Relaxed structures from a DFT study of W on C's site in C (Fd-3m)

They can include metastable forms and reference structures, such as a clean host or a free molecule. Learned potentials proposed many of the starting structures, and made any amorphous part.

A periodic cell (C255W, charge +1, net moment 1 μB), relaxed in DD-r2SCAN (17.3% exact exchange):
256
Lattice="-7.0916 7.0916 7.0916 7.0916 -7.0916 7.0916 7.0916 7.0916 -7.0916" pbc="T T T"
C 6.202 6.201 -6.194
C 7.087 5.32 -5.315
C 5.317 7.09 -5.311
C 6.202 4.43 -4.43
C 4.431 6.203 -4.428
C 3.547 3.545 -3.544
C 7.088 3.545 -3.546
C 5.318 5.317 -3.545
C 3.547 7.094 -3.544
C 2.665 2.662 -2.655
C 9.735 2.654 -2.655
C 4.433 4.43 -2.66
C 7.974 4.432 -2.662
C 2.665 6.212 -2.659
C 6.204 6.203 -2.662
C 4.432 7.979 -2.662
C 3.548 1.774 -1.771
C 7.087 1.772 -1.771
C 5.319 3.54 -1.778
C 8.859 3.546 -1.77
C 1.788 3.552 -1.761
C 3.548 5.32 -1.775
C 7.091 5.314 -1.779
C 5.318 7.09 -1.779
C 3.543 8.865 -1.779
C 10.582 1.758 -1.705
C 2.664 0.89 -0.882
C 6.202 0.887 -0.886
C 4.433 2.658 -0.886
C 7.971 2.656 -0.882
C 2.667 4.437 -0.881
C 6.204 4.42 -0.899
C 0.89 6.214 -0.881
C 4.433 6.201 -0.896
C 2.654 7.98 -0.896
C 9.708 0.882 -0.837
C 0.927 2.664 -0.837
C 0.002 -0.003 0.014
C 3.546 0.005 -0.002
C 7.085 0.001 0.004
C 10.626 -0.01 0.026
C 1.794 1.776 0.025
C 5.318 1.773 0.001
C 8.841 1.77 0.025
C 3.55 3.545 0.004
C 7.089 3.541 -0.002
C 0.009 3.556 0.026
C 1.775 5.322 0.004
C 5.32 5.297 -0.024
C -0.002 7.097 0.004
C 3.542 7.089 -0.013
C 1.75 8.867 -0.024
C 6.209 6.164 0.839
C 2.616 9.756 0.839
C 2.654 -0.877 0.882
C 6.2 -0.881 0.883
C 9.743 -0.893 0.9
C 0.89 0.889 0.897
C 4.432 0.889 0.887
C 7.964 0.886 0.9
C 11.519 0.883 0.901
C -0.884 2.663 0.901
C 2.671 2.66 0.9
C 6.203 2.657 0.887
C 9.745 2.657 0.897
C 0.892 4.439 0.9
C 4.435 4.427 0.883
C 7.981 4.423 0.882
C -0.887 6.218 0.9
C 2.66 6.207 0.887
C 0.88 7.982 0.883
C 4.429 7.976 0.856
C 0.876 11.528 0.882
C 5.333 7.037 1.706
C 3.49 8.88 1.706
C 3.538 -1.757 1.763
C 7.09 -1.769 1.771
C 10.636 -1.778 1.781
C 1.771 0.004 1.776
C 5.317 0.003 1.773
C 8.858 0 1.781
C 0.001 1.774 1.781
C 3.551 1.774 1.78
C 7.084 1.772 1.78
C 10.634 1.772 1.781
C -1.773 3.548 1.781
C 1.777 3.546 1.781
C 5.318 3.543 1.773
C 8.864 3.542 1.776
C -0.001 5.324 1.781
C 3.545 5.314 1.771
C 7.097 5.302 1.763
C -1.773 7.098 1.78
C 1.767 7.092 1.771
C -0.004 8.865 1.773
C -1.775 10.631 1.78
C 1.755 10.644 1.763
C 9.753 -2.659 2.663
C 2.626 -2.628 2.653
C 6.199 -2.645 2.657
C 0.878 -0.879 2.661
C 4.429 -0.88 2.657
C 7.977 -0.883 2.663
C -0.889 0.887 2.664
C 2.66 0.888 2.661
C 6.201 0.888 2.662
C 9.748 0.886 2.664
C -2.66 2.659 2.664
C 0.887 2.66 2.664
C 4.434 2.658 2.662
C 7.975 2.658 2.661
C -0.887 4.434 2.664
C 2.658 4.429 2.663
C 6.206 4.426 2.657
C -2.659 6.207 2.661
C 0.882 6.205 2.663
C 4.436 6.191 2.657
C -0.889 7.981 2.662
C 2.644 7.983 2.657
C -2.659 9.748 2.662
C 0.879 9.753 2.657
C 3.505 -3.506 3.535
C 1.757 -1.759 3.544
C 5.318 -1.764 3.547
C 8.878 -1.759 3.549
C -0.004 0.003 3.546
C 3.546 0.002 3.546
C 7.09 0.002 3.547
C -1.774 1.773 3.547
C 1.774 1.773 3.547
C 5.318 1.773 3.547
C 8.861 1.773 3.547
C -3.544 3.543 3.546
C -0.004 3.543 3.547
C 3.546 3.543 3.547
C 7.09 3.543 3.546
C -1.774 5.321 3.547
C 1.757 5.304 3.549
C 5.318 5.31 3.547
C -3.545 7.093 3.546
C -0.004 7.093 3.547
C -1.774 8.865 3.547
C 1.763 8.865 3.547
W 5.317 8.864 3.546
C 7.13 -3.507 3.558
C 3.505 7.052 3.558
C 4.436 -2.645 4.436
C 8.008 -2.628 4.44
C 2.658 -0.883 4.43
C 6.206 -0.88 4.436
C 0.887 0.886 4.429
C 4.434 0.888 4.431
C 7.975 0.888 4.432
C -0.888 2.659 4.429
C 2.66 2.658 4.432
C 6.201 2.658 4.431
C 9.748 2.66 4.429
C -2.661 4.434 4.429
C 0.878 4.425 4.432
C 4.429 4.426 4.436
C 7.977 4.429 4.43
C -4.43 6.205 4.43
C -0.889 6.207 4.432
C 2.627 6.174 4.44
C 6.199 6.191 4.436
C -2.659 7.981 4.431
C 0.879 7.976 4.436
C -0.889 9.748 4.431
C 6.376 -4.26 4.636
C 4.259 7.806 4.637
C 3.545 -1.768 5.322
C 7.097 -1.757 5.33
C 1.777 0 5.312
C 5.318 0.003 5.32
C 8.864 0.004 5.317
C 0.001 1.772 5.312
C 3.551 1.772 5.314
C 7.084 1.774 5.314
C -1.775 3.548 5.312
C 1.771 3.542 5.317
C 5.317 3.543 5.32
C 8.858 3.546 5.312
C -3.547 5.324 5.312
C -0.005 5.318 5.317
C 3.538 5.302 5.33
C 7.09 5.314 5.322
C -5.315 7.092 5.322
C -1.775 7.098 5.314
C 1.755 7.085 5.33
C 7.145 -5.304 5.387
C 5.333 -3.491 5.387
C 5.302 7.037 5.387
C 6.206 -6.207 6.237
C 4.429 -4.43 6.237
C 2.66 -2.662 6.206
C 0.892 -0.893 6.193
C 4.435 -0.881 6.21
C -0.884 0.883 6.192
C 2.671 0.886 6.193
C 6.203 0.889 6.206
C -2.664 2.663 6.192
C 0.89 2.657 6.196
C 4.432 2.657 6.206
C 7.964 2.66 6.193
C -4.44 4.439 6.193
C -0.89 4.437 6.196
C 2.654 4.423 6.211
C 6.2 4.427 6.21
C -2.661 6.218 6.193
C 0.876 6.201 6.211
C 6.209 -2.618 6.254
C 4.426 6.164 6.254
C 5.318 -5.319 7.113
C 3.542 -3.543 7.106
C 1.775 -1.776 7.089
C 5.32 -1.751 7.117
C 0.009 -0.01 7.067
C 3.55 0.001 7.089
C -1.774 1.773 7.072
C 1.794 1.77 7.068
C 5.318 1.773 7.092
C 0.002 3.549 7.079
C 3.546 3.541 7.095
C 7.085 3.545 7.089
C -3.557 3.556 7.067
C -5.323 5.322 7.089
C -1.777 5.341 7.068
C 1.768 5.315 7.096
C 5.315 5.297 7.117
C 0.927 0.882 7.93
C -0.886 2.661 7.948
C -2.665 4.474 7.93
C 4.433 -2.655 7.989
C 2.667 -0.891 7.974
C 4.433 0.887 7.979
C 2.664 2.656 7.975
C 6.202 2.658 7.979
C 0.883 4.43 7.978
C 4.431 4.42 7.992
C 0.053 1.758 8.798
C -1.789 3.6 8.798
C 3.548 -1.774 8.868
C 1.788 -0.006 8.854
C 3.548 1.772 8.864
C 1.776 3.546 8.863
C -0.715 0.714 9.548
C -2.833 2.832 9.548
C 0.917 -0.918 9.745
C 2.665 0.884 9.748
C 0.9 2.654 9.748
C 2.665 -2.667 9.752
C 1.786 -1.787 10.636
C 0.038 -0.039 10.627
C 1.78 1.773 10.638
C 0.9 0.892 11.528
C 0.883 -0.884 13.298

A periodic cell (C255W, net moment 2 μB), relaxed in DD-r2SCAN (17.3% exact exchange):
256
Lattice="-7.0916 7.0916 7.0916 7.0916 -7.0916 7.0916 7.0916 7.0916 -7.0916" pbc="T T T"
C 6.201 6.202 -6.199
C 7.085 5.322 -5.318
C 5.316 7.091 -5.315
C 6.202 4.432 -4.431
C 4.432 6.205 -4.429
C 3.548 3.546 -3.544
C 7.087 3.546 -3.547
C 5.318 5.319 -3.545
C 3.55 7.097 -3.544
C 2.666 2.662 -2.656
C 4.434 4.432 -2.66
C 7.971 4.435 -2.662
C 2.67 6.217 -2.659
C 6.203 6.205 -2.661
C 4.433 7.98 -2.661
C 3.548 1.774 -1.772
C 7.087 1.772 -1.772
C 5.319 3.54 -1.778
C 8.858 3.545 -1.773
C 1.791 3.556 -1.763
C 3.551 5.322 -1.773
C 7.09 5.315 -1.778
C 1.776 7.097 -1.773
C 5.319 7.091 -1.776
C 3.544 8.866 -1.776
C 10.583 1.75 -1.719
C 2.664 0.89 -0.883
C 6.202 0.887 -0.886
C 4.434 2.658 -0.886
C 7.971 2.656 -0.883
C 2.669 4.438 -0.881
C 6.204 4.42 -0.898
C 0.891 6.216 -0.881
C 4.435 6.202 -0.892
C 2.656 7.981 -0.892
C 9.708 0.883 -0.844
C 0.928 2.663 -0.844
C -0.001 0 0.005
C 3.545 0.006 -0.003
C 7.085 0.001 0.004
C 10.626 -0.01 0.02
C 1.794 1.777 0.022
C 5.318 1.773 0
C 8.842 1.769 0.022
C 3.551 3.545 0.004
C 7.09 3.54 -0.003
C 0.009 3.556 0.02
C 1.776 5.323 0.005
C 5.322 5.297 -0.021
C -0.002 7.097 0.004
C 3.545 7.092 -0.005
C 1.75 8.869 -0.021
C 6.208 6.163 0.844
C 2.616 9.754 0.844
C 2.653 -0.876 0.881
C 6.201 -0.881 0.884
C 9.744 -0.892 0.898
C 0.888 0.89 0.892
C 4.432 0.889 0.887
C 7.965 0.886 0.899
C 11.52 0.883 0.895
C -0.885 2.662 0.895
C 2.67 2.659 0.899
C 6.203 2.657 0.887
C 9.747 2.656 0.892
C 0.891 4.438 0.898
C 4.435 4.427 0.884
C 7.983 4.421 0.881
C -0.888 6.217 0.899
C 2.661 6.208 0.889
C 0.88 7.981 0.884
C 4.433 7.98 0.872
C 0.875 11.529 0.881
C 5.34 7.038 1.72
C 3.491 8.887 1.72
C 3.535 -1.753 1.763
C 7.09 -1.768 1.774
C 10.637 -1.777 1.779
C 1.768 0.006 1.774
C 5.316 0.003 1.773
C 8.86 0.001 1.779
C -0.001 1.774 1.777
C 3.55 1.774 1.779
C 7.085 1.771 1.779
C 10.636 1.772 1.777
C -1.773 3.546 1.777
C 1.776 3.545 1.779
C 5.319 3.542 1.773
C 8.867 3.54 1.774
C -0.002 5.322 1.779
C 3.545 5.314 1.774
C 7.1 5.299 1.763
C -1.773 7.097 1.779
C 1.767 7.092 1.774
C -0.005 8.866 1.773
C -1.775 10.632 1.779
C 1.752 10.647 1.763
C 9.755 -2.657 2.663
C 2.616 -2.617 2.656
C 6.202 -2.644 2.661
C 0.873 -0.874 2.66
C 4.428 -0.879 2.657
C 7.98 -0.881 2.663
C -0.89 0.889 2.661
C 2.658 0.889 2.661
C 6.202 0.888 2.662
C 9.75 0.887 2.662
C -2.658 2.657 2.661
C 0.885 2.658 2.662
C 4.433 2.657 2.662
C 7.977 2.657 2.661
C -0.888 4.432 2.662
C 2.656 4.427 2.663
C 6.207 4.424 2.657
C -2.658 6.205 2.661
C 0.88 6.202 2.663
C 4.433 6.19 2.661
C -0.889 7.98 2.662
C 2.643 7.98 2.661
C -2.659 9.749 2.662
C 0.878 9.754 2.657
C 3.491 -3.492 3.524
C 1.75 -1.751 3.542
C 5.318 -1.763 3.546
C -0.007 0.005 3.545
C 3.544 0.003 3.545
C 7.091 0.003 3.547
C -1.774 1.773 3.546
C 1.772 1.773 3.546
C 5.318 1.773 3.546
C 8.863 1.773 3.546
C -3.541 3.54 3.545
C -0.007 3.54 3.548
C 3.544 3.542 3.547
C 7.091 3.542 3.545
C -1.774 5.319 3.546
C 5.318 5.309 3.546
C -3.543 7.091 3.545
C -0.005 7.091 3.547
C -1.774 8.864 3.546
C 1.762 8.864 3.546
C 7.144 -3.492 3.569
C 8.885 -1.751 3.55
C 1.75 5.297 3.55
C 3.491 7.038 3.569
C 4.433 -2.644 4.431
C 8.019 -2.617 4.436
C 2.656 -0.881 4.429
C 6.207 -0.879 4.436
C 0.885 0.887 4.43
C 4.433 0.888 4.43
C 7.977 0.889 4.432
C -0.89 2.657 4.431
C 2.658 2.657 4.432
C 6.202 2.658 4.43
C 9.75 2.658 4.43
C -2.66 4.432 4.43
C 0.873 4.42 4.433
C 4.428 4.424 4.436
C 7.98 4.427 4.429
C -4.428 6.202 4.429
C -0.89 6.205 4.432
C 2.616 6.163 4.436
C 6.202 6.19 4.431
C -2.659 7.98 4.43
C 0.878 7.975 4.436
C -0.889 9.749 4.43
C 2.643 9.749 4.431
C 6.39 -4.246 4.619
C 4.245 7.792 4.619
C 3.545 -1.768 5.319
C 7.1 -1.753 5.329
C 1.776 0.001 5.313
C 5.319 0.003 5.32
C -0.001 1.772 5.316
C 3.55 1.771 5.314
C 7.085 1.774 5.314
C -1.775 3.546 5.316
C 1.768 3.54 5.318
C 5.316 3.542 5.32
C 8.86 3.545 5.313
C -3.546 5.322 5.313
C -0.007 5.315 5.318
C 3.535 5.299 5.329
C 7.09 5.314 5.319
C -5.315 7.092 5.319
C -1.775 7.097 5.314
C 1.752 7.082 5.329
C 7.144 -5.296 5.373
C 5.34 -3.492 5.373
C 5.295 7.038 5.373
C 6.202 -6.204 6.221
C 4.433 -4.434 6.221
C 2.661 -2.662 6.203
C 6.208 -2.617 6.248
C 0.891 -0.892 6.195
C 4.435 -0.881 6.208
C -0.885 0.883 6.198
C 2.67 0.886 6.193
C 6.203 0.889 6.205
C -2.664 2.662 6.198
C 0.888 2.656 6.2
C 4.432 2.657 6.205
C 7.965 2.659 6.193
C -4.439 4.438 6.195
C -0.891 4.435 6.2
C 2.653 4.421 6.211
C 6.201 4.427 6.208
C -2.66 6.217 6.193
C 0.875 6.2 6.211
C 4.428 6.163 6.248
C 5.318 -5.319 7.102
C 3.545 -3.546 7.097
C 1.776 -1.777 7.088
C 5.322 -1.751 7.114
C 0.009 -0.01 7.072
C 3.551 0.001 7.088
C -1.774 1.773 7.082
C 1.794 1.769 7.07
C 5.318 1.773 7.092
C -0.001 3.545 7.087
C 3.545 3.54 7.096
C 7.085 3.545 7.088
C -3.557 3.556 7.072
C -5.324 5.323 7.088
C -1.778 5.34 7.07
C 1.767 5.314 7.096
C 5.313 5.297 7.114
C 0.928 0.883 7.936
C -2.664 4.474 7.936
C 4.435 -2.657 7.984
C 2.669 -0.892 7.973
C 4.434 0.887 7.979
C -0.889 2.658 7.963
C 2.664 2.656 7.976
C 6.202 2.658 7.979
C 0.883 4.43 7.981
C 4.431 4.42 7.991
C 0.053 1.75 8.811
C -1.796 3.599 8.811
C 3.551 -1.777 8.866
C 1.791 -0.01 8.855
C 3.548 1.772 8.865
C 1.777 3.545 8.865
C -0.701 0.7 9.565
C -2.847 2.845 9.565
C 0.928 -0.929 9.748
C 2.666 0.883 9.748
C 2.67 -2.672 9.752
C 0.901 2.658 9.753
C 1.794 -1.795 10.634
C 0.053 -0.054 10.615
W -1.774 1.773 10.638
C 1.781 1.773 10.638
C 0.901 0.888 11.523
C 0.883 -0.884 13.295

A periodic cell (C255W, charge -1, net moment 1 μB), relaxed in DD-r2SCAN (17.3% exact exchange):
256
Lattice="-7.0916 7.0916 7.0916 7.0916 -7.0916 7.0916 7.0916 7.0916 -7.0916" pbc="T T T"
C 6.2 6.202 -6.2
C 7.084 5.323 -5.318
C 5.316 7.091 -5.316
C 6.202 4.431 -4.431
C 4.432 6.206 -4.43
C 6.201 7.981 -4.431
C 3.547 3.546 -3.544
C 7.089 3.546 -3.547
C 5.318 5.319 -3.545
C 3.552 7.098 -3.544
C 7.083 7.098 -3.547
C 2.662 2.662 -2.657
C 4.433 4.431 -2.66
C 7.972 4.436 -2.663
C 2.672 6.219 -2.659
C 6.203 6.206 -2.661
C 4.434 7.981 -2.66
C 2.66 9.75 -2.66
C 3.546 1.774 -1.773
C 5.319 3.539 -1.78
C 8.861 3.545 -1.775
C 1.789 3.557 -1.764
C 3.551 5.323 -1.773
C 7.09 5.315 -1.779
C 1.777 7.099 -1.772
C 5.319 7.091 -1.774
C 3.546 8.866 -1.774
C 10.591 1.75 -1.727
C 2.662 0.89 -0.885
C 6.203 0.888 -0.888
C 13.29 0.887 -0.879
C 4.433 2.658 -0.888
C 7.974 2.656 -0.885
C 2.668 4.437 -0.881
C 6.204 4.418 -0.9
C 0.892 6.217 -0.88
C 4.435 6.202 -0.891
C 7.982 6.2 -0.896
C 2.658 7.981 -0.889
C 6.206 7.975 -0.89
C 9.712 0.885 -0.848
C 0.923 2.66 -0.848
C 3.544 0.007 -0.005
C 7.085 0.001 0.003
C 10.628 -0.011 0.018
C 14.179 0 0.003
C 1.791 1.778 0.02
C 5.318 1.773 -0.001
C 8.844 1.768 0.02
C 3.55 3.544 0.003
C 7.091 3.539 -0.005
C 0.008 3.557 0.018
C 1.777 5.323 0.005
C 5.323 5.293 -0.023
C -0.001 7.099 0.006
C 3.548 7.092 -0.002
C 7.099 7.08 -0.017
C 1.752 8.869 -0.019
C 6.206 6.157 0.843
C 2.62 9.752 0.849
C 2.652 -0.874 0.881
C 6.201 -0.879 0.883
C 9.745 -0.892 0.897
C 0.886 0.89 0.89
C 4.431 0.889 0.886
C 7.966 0.887 0.898
C 11.521 0.884 0.891
C -0.885 2.662 0.891
C 2.669 2.658 0.898
C 6.204 2.656 0.886
C 9.749 2.656 0.89
C 0.89 4.437 0.897
C 4.434 4.425 0.883
C 7.983 4.42 0.881
C -0.888 6.219 0.901
C 2.662 6.207 0.891
C 0.882 7.981 0.886
C 4.437 7.979 0.88
C -0.889 9.75 0.889
C 0.876 11.529 0.882
C 5.346 7.03 1.72
C 3.5 8.888 1.728
C 7.089 -1.766 1.775
C 10.637 -1.777 1.78
C 3.534 -1.75 1.762
C 1.766 0.007 1.773
C 5.316 0.005 1.772
C 8.861 0.001 1.779
C -0.002 1.774 1.775
C 3.549 1.774 1.778
C 7.086 1.771 1.778
C 10.637 1.771 1.775
C -1.773 3.546 1.775
C 1.775 3.544 1.779
C 5.319 3.541 1.772
C 8.869 3.539 1.773
C -0.002 5.323 1.78
C 3.546 5.312 1.775
C 7.101 5.295 1.762
C -1.772 7.098 1.78
C 1.77 7.092 1.776
C -0.003 8.866 1.774
C -1.776 10.63 1.78
C 1.754 10.648 1.765
C 6.386 7.79 2.478
C 9.755 -2.656 2.664
C 2.615 -2.611 2.658
C 6.202 -2.642 2.662
C 0.871 -0.872 2.66
C 4.428 -0.877 2.657
C 7.981 -0.879 2.663
C 2.657 0.889 2.66
C 6.202 0.889 2.662
C 9.751 0.888 2.661
C -2.657 2.657 2.661
C 0.884 2.658 2.661
C 4.433 2.657 2.662
C 7.978 2.656 2.66
C -0.889 4.432 2.662
C 2.655 4.425 2.663
C 6.207 4.423 2.657
C -2.659 6.206 2.661
C 0.881 6.202 2.664
C 4.433 6.187 2.662
C 8.02 6.157 2.658
C -0.888 7.981 2.663
C 2.651 7.979 2.666
C -2.66 9.748 2.663
C 0.881 9.754 2.658
C 3.491 -3.485 3.518
C 5.318 -1.761 3.546
C 1.748 -1.748 3.541
C 3.544 0.005 3.545
C 7.092 0.005 3.548
C -1.774 1.773 3.546
C 1.77 1.773 3.546
C 5.318 1.773 3.546
C 8.865 1.773 3.546
C -3.54 3.539 3.545
C -0.008 3.539 3.548
C 3.544 3.541 3.548
C 7.092 3.541 3.545
C -1.774 5.319 3.546
C 5.318 5.307 3.546
C 8.887 5.293 3.541
C 7.144 7.03 3.518
C -3.545 7.091 3.545
C -0.003 7.091 3.548
C -1.774 8.864 3.546
C 1.769 8.864 3.546
W 5.317 8.864 3.546
C 7.144 -3.485 3.574
C 8.887 -1.748 3.552
C 1.748 5.293 3.552
C 3.491 7.03 3.574
C 4.433 -2.641 4.431
C 8.02 -2.611 4.435
C 2.655 -0.879 4.43
C 6.207 -0.877 4.436
C 0.884 0.888 4.431
C 4.433 0.889 4.431
C 7.978 0.889 4.432
C -0.891 2.657 4.432
C 2.657 2.656 4.432
C 6.202 2.657 4.431
C -2.659 4.432 4.431
C 0.871 4.418 4.432
C 4.428 4.423 4.436
C 7.981 4.425 4.43
C -4.429 6.202 4.429
C -0.889 6.206 4.432
C 2.615 6.157 4.435
C 6.202 6.187 4.431
C -2.66 7.981 4.43
C 0.881 7.975 4.435
C -0.888 9.748 4.43
C 2.651 9.75 4.427
C 6.386 -4.244 4.615
C 4.249 7.789 4.615
C 3.546 -1.766 5.318
C 7.101 -1.75 5.33
C 1.775 0.001 5.314
C 5.319 0.005 5.32
C -0.002 1.771 5.318
C 3.549 1.771 5.314
C 7.086 1.774 5.314
C -1.775 3.546 5.317
C 1.766 3.539 5.32
C 5.316 3.541 5.32
C 8.861 3.544 5.314
C -3.546 5.323 5.313
C -0.007 5.315 5.319
C 3.534 5.295 5.33
C 7.089 5.312 5.318
C -1.776 7.098 5.312
C 1.754 7.08 5.328
C -0.003 8.863 5.318
C 7.136 -5.296 5.364
C 5.346 -3.484 5.373
C 5.29 7.03 5.373
C 4.437 -4.433 6.213
C 2.662 -2.661 6.202
C 6.206 -2.611 6.249
C 4.434 -0.879 6.209
C 2.669 0.887 6.195
C 6.204 0.889 6.206
C -2.663 2.662 6.201
C 0.886 2.656 6.202
C 4.431 2.656 6.206
C 7.966 2.658 6.195
C -4.438 4.437 6.196
C -0.891 4.436 6.201
C 2.652 4.42 6.212
C 6.201 4.425 6.209
C -2.66 6.219 6.192
C 0.876 6.2 6.21
C 4.429 6.157 6.249
C 7.973 6.207 6.202
C 5.318 -5.319 7.095
C 3.548 -3.546 7.094
C 1.777 -1.778 7.087
C 5.323 -1.747 7.116
C 3.55 0.001 7.089
C -1.774 1.773 7.089
C 1.791 1.768 7.073
C 5.318 1.773 7.093
C -0.004 3.545 7.09
C 3.544 3.539 7.098
C 7.085 3.544 7.089
C -3.556 3.557 7.075
C -5.325 5.323 7.087
C -1.779 5.344 7.068
C 1.767 5.314 7.097
C 5.312 5.293 7.116
C 0.923 0.885 7.941
C -2.663 4.481 7.935
C 4.435 -2.656 7.983
C 2.668 -0.892 7.974
C 4.433 0.888 7.98
C -0.894 2.659 7.971
C 2.662 2.656 7.978
C 0.882 4.43 7.982
C 4.431 4.418 7.993
C 0.044 1.75 8.82
C -1.802 3.607 8.811
C 3.551 -1.777 8.866
C 1.789 -0.011 8.856
C 3.546 1.771 8.866
C 1.774 3.545 8.868
C -2.843 2.848 9.569
C 2.662 0.884 9.749
C 2.672 -2.674 9.752
C 0.892 2.659 9.757
C 1.774 1.773 10.638
C 0.892 0.887 11.518
C 1.774 0 12.408
